Relaxed structures from a DFT study of N2H4 adsorbed on fluorinated wurtzite ZnO(10-10), with 11.9 F per nm²

They can include metastable forms and reference structures, such as a clean host or a free molecule. Learned potentials proposed many of the starting structures, and made any amorphous part.

A slab (F32H4N2O48Zn64), relaxed in r2SCAN+rVV10 with the first 72 atoms held:
150
Lattice="12.9027 0 0 0 10.3924 0 0 0 30" pbc="T T F"
F 0.228 5.084 5
F 6.679 5.086 5.002
F 0.231 10.291 5
F 6.679 10.28 5.001
F 3.348 4.795 5.56
F 9.8 4.792 5.567
F 3.35 9.99 5.565
F 9.803 9.985 5.575
Zn 5.143 0.086 6.165
Zn 11.598 0.092 6.163
Zn 5.142 5.278 6.165
Zn 11.596 5.282 6.166
Zn 1.609 5.006 6.352
Zn 8.059 5.004 6.354
Zn 1.609 10.204 6.354
Zn 8.057 10.197 6.355
O 4.894 1.881 6.752
O 11.345 1.885 6.753
O 4.891 7.072 6.755
O 11.343 7.074 6.755
F 1.657 1.815 6.924
F 8.106 1.809 6.923
F 1.655 7.01 6.924
F 8.105 7.008 6.924
Zn 6.365 2.623 7.646
Zn 12.816 2.628 7.646
O 0.067 4.546 7.565
O 6.515 4.541 7.564
Zn 6.362 7.818 7.645
Zn 12.815 7.821 7.645
O 0.065 9.74 7.562
O 6.511 9.736 7.564
Zn 3.394 2.386 7.68
Zn 9.843 2.387 7.68
Zn 3.392 7.582 7.68
Zn 9.842 7.583 7.68
F 2.96 4.326 7.984
F 9.396 4.321 7.989
F 2.952 9.521 7.987
F 9.393 9.515 7.994
Zn 0.012 5.168 9.414
Zn 6.463 5.165 9.413
Zn 0.011 10.362 9.412
Zn 6.462 10.361 9.413
O 0.015 1.943 9.505
O 6.466 1.941 9.506
O 0.015 7.141 9.506
O 6.466 7.138 9.506
O 3.229 1.921 9.574
O 9.68 1.92 9.573
O 3.228 7.118 9.574
O 9.68 7.115 9.574
Zn 3.212 5.186 9.766
Zn 9.664 5.185 9.766
Zn 3.213 10.382 9.767
Zn 9.664 10.382 9.767
Zn 1.595 2.583 10.441
Zn 4.875 2.57 10.447
Zn 8.046 2.583 10.441
Zn 11.327 2.569 10.447
Zn 1.595 7.781 10.441
Zn 4.876 7.765 10.447
Zn 8.047 7.78 10.441
Zn 11.326 7.766 10.447
O 1.552 4.545 10.519
O 4.884 4.542 10.481
O 8.002 4.544 10.52
O 11.336 4.541 10.481
O 1.551 9.742 10.519
O 4.884 9.737 10.481
O 8.002 9.741 10.52
O 11.336 9.738 10.481
Zn 4.881 0.005 12.337
O 1.567 1.988 12.33
O 7.988 1.956 12.306
O 11.334 1.952 12.338
Zn 11.339 5.173 12.342
O 1.58 7.129 12.324
O 4.928 7.144 12.327
O 11.345 7.144 12.327
O 8.031 7.154 12.308
Zn 11.355 10.375 12.34
Zn 1.574 0.021 12.376
O 4.849 1.978 12.354
Zn 1.575 5.156 12.39
Zn 4.9 5.169 12.356
Zn 8.026 5.191 12.378
Zn 7.995 10.388 12.373
Zn 9.659 2.595 13.038
Zn 9.689 7.811 13.044
Zn 3.198 2.683 13.136
Zn 3.244 7.739 13.064
O 9.681 4.53 13.226
O 3.232 9.69 13.162
O 9.671 9.747 13.189
O 6.467 4.531 13.324
O 3.259 4.63 13.295
O 12.882 4.551 13.31
O 0.01 9.705 13.291
Zn 0.008 2.583 13.44
Zn 6.448 2.564 13.404
Zn 0.022 7.738 13.397
Zn 6.487 7.785 13.377
O 6.43 9.759 13.355
F 3.014 1.615 14.814
F 9.354 1.753 14.828
F 9.547 6.951 14.842
F 3.35 7.219 14.992
Zn 3.409 10.048 15.043
Zn 9.912 4.96 15.113
Zn 9.802 10.216 15.08
Zn 6.319 0.051 15.213
O 12.857 1.82 15.233
Zn 0.023 5.182 15.217
Zn 6.344 5.183 15.166
O 6.645 7.101 15.206
Zn 12.73 10.309 15.152
O 6.483 1.966 15.271
F 1.626 3.899 15.323
Zn 3.263 5.098 15.268
O 0.054 7.125 15.25
F 8.14 4.434 15.87
F 8.083 9.604 15.86
F 1.635 9.664 15.875
O 11.239 9.592 16.031
O 4.854 4.541 16.102
O 11.4 4.473 16.074
O 4.858 9.656 16.128
Zn 1.599 2.206 16.376
Zn 8.182 7.582 16.412
Zn 8.041 2.451 16.466
Zn 5.339 7.837 16.48
Zn 5.097 2.721 16.615
Zn 11.606 2.655 16.62
Zn 1.486 7.629 16.554
Zn 11.517 7.796 16.589
F 2.131 5.784 16.797
F 3.343 2.125 17.25
F 9.789 2.228 17.247
F 9.821 7.219 17.317
F 0.266 2.409 17.773
F 6.644 2.565 17.81
H 3.652 6.339 17.807
F 6.855 7.779 17.792
H 3.338 9.129 17.804
N 4.054 7.268 17.949
F 0.054 7.827 17.886
N 2.951 8.198 17.962
H 4.58 7.294 18.82
H 2.467 8.183 18.858

A slab (F32H4N2O48Zn64), relaxed in r2SCAN+rVV10 with the first 72 atoms held:
150
Lattice="12.9027 0 0 0 10.3924 0 0 0 30" pbc="T T F"
F 0.228 5.084 5
F 6.679 5.086 5.002
F 0.231 10.291 5
F 6.679 10.28 5.001
F 3.348 4.795 5.56
F 9.8 4.792 5.567
F 3.35 9.99 5.565
F 9.803 9.985 5.575
Zn 5.143 0.086 6.165
Zn 11.598 0.092 6.163
Zn 5.142 5.278 6.165
Zn 11.596 5.282 6.166
Zn 1.609 5.006 6.352
Zn 8.059 5.004 6.354
Zn 1.609 10.204 6.354
Zn 8.057 10.197 6.355
O 4.894 1.881 6.752
O 11.345 1.885 6.753
O 4.891 7.072 6.755
O 11.343 7.074 6.755
F 1.657 1.815 6.924
F 8.106 1.809 6.923
F 1.655 7.01 6.924
F 8.105 7.008 6.924
Zn 6.365 2.623 7.646
Zn 12.816 2.628 7.646
O 0.067 4.546 7.565
O 6.515 4.541 7.564
Zn 6.362 7.818 7.645
Zn 12.815 7.821 7.645
O 0.065 9.74 7.562
O 6.511 9.736 7.564
Zn 3.394 2.386 7.68
Zn 9.843 2.387 7.68
Zn 3.392 7.582 7.68
Zn 9.842 7.583 7.68
F 2.96 4.326 7.984
F 9.396 4.321 7.989
F 2.952 9.521 7.987
F 9.393 9.515 7.994
Zn 0.012 5.168 9.414
Zn 6.463 5.165 9.413
Zn 0.011 10.362 9.412
Zn 6.462 10.361 9.413
O 0.015 1.943 9.505
O 6.466 1.941 9.506
O 0.015 7.141 9.506
O 6.466 7.138 9.506
O 3.229 1.921 9.574
O 9.68 1.92 9.573
O 3.228 7.118 9.574
O 9.68 7.115 9.574
Zn 3.212 5.186 9.766
Zn 9.664 5.185 9.766
Zn 3.213 10.382 9.767
Zn 9.664 10.382 9.767
Zn 1.595 2.583 10.441
Zn 4.875 2.57 10.447
Zn 8.046 2.583 10.441
Zn 11.327 2.569 10.447
Zn 1.595 7.781 10.441
Zn 4.876 7.765 10.447
Zn 8.047 7.78 10.441
Zn 11.326 7.766 10.447
O 1.552 4.545 10.519
O 4.884 4.542 10.481
O 8.002 4.544 10.52
O 11.336 4.541 10.481
O 1.551 9.742 10.519
O 4.884 9.737 10.481
O 8.002 9.741 10.52
O 11.336 9.738 10.481
O 1.553 1.967 12.317
O 4.899 1.96 12.331
O 8.011 1.964 12.315
Zn 4.918 5.195 12.328
O 11.343 7.14 12.343
O 1.544 7.161 12.312
O 4.893 7.168 12.342
O 8.005 7.153 12.313
Zn 4.903 10.382 12.345
Zn 11.359 10.365 12.346
Zn 1.555 0.005 12.377
Zn 8.016 0.001 12.37
O 11.356 1.948 12.354
Zn 1.549 5.195 12.375
Zn 8.033 5.186 12.383
Zn 11.342 5.163 12.355
Zn 3.223 2.623 13.029
Zn 3.211 7.826 13.025
Zn 9.678 2.579 13.081
Zn 9.669 7.774 13.069
O 9.685 4.521 13.237
O 3.242 4.564 13.164
O 9.682 9.719 13.19
O 3.23 9.759 13.206
O 12.899 4.542 13.338
O 6.458 4.557 13.328
O 0.004 9.732 13.345
O 6.459 9.761 13.339
Zn 6.465 2.588 13.409
Zn 0.009 7.759 13.432
Zn 6.469 7.792 13.414
Zn 0.021 2.571 13.462
F 3.111 1.804 14.832
F 2.973 7.01 14.822
F 9.422 1.743 14.869
F 9.47 6.902 14.855
Zn 3.438 5.072 15.033
Zn 3.396 10.215 15.101
Zn 9.817 10.206 15.067
Zn 6.355 0.049 15.198
Zn 12.81 0.069 15.189
Zn 9.843 4.903 15.152
Zn 12.794 5.166 15.218
Zn 6.334 5.259 15.174
O 0.158 1.952 15.307
O 6.466 1.975 15.259
O 0.051 7.101 15.283
O 6.513 7.173 15.26
F 1.715 4.503 15.758
F 8.063 4.505 15.892
F 1.664 9.62 15.854
F 8.11 9.615 15.881
O 11.308 9.657 16.014
O 11.332 4.412 16.107
O 4.855 4.516 16.053
O 4.871 9.698 16.068
Zn 1.659 2.533 16.412
Zn 7.891 2.499 16.503
Zn 1.602 7.635 16.454
Zn 8.059 7.606 16.456
Zn 5.029 2.706 16.622
Zn 11.56 7.835 16.567
Zn 5.13 7.91 16.66
Zn 11.624 2.755 16.988
F 3.308 2.142 17.298
F 3.33 7.419 17.263
F 9.793 7.442 17.278
F 9.524 2.502 17.361
H 11.257 0.333 17.509
F 0.517 3.192 17.807
F 6.676 7.717 17.814
F 0.205 7.966 17.776
F 6.492 2.516 17.854
N 11.558 1.086 18.141
H 0.113 10.126 18.501
H 0.546 1.322 18.746
H 10.808 1.229 18.81
N 12.719 0.631 18.874
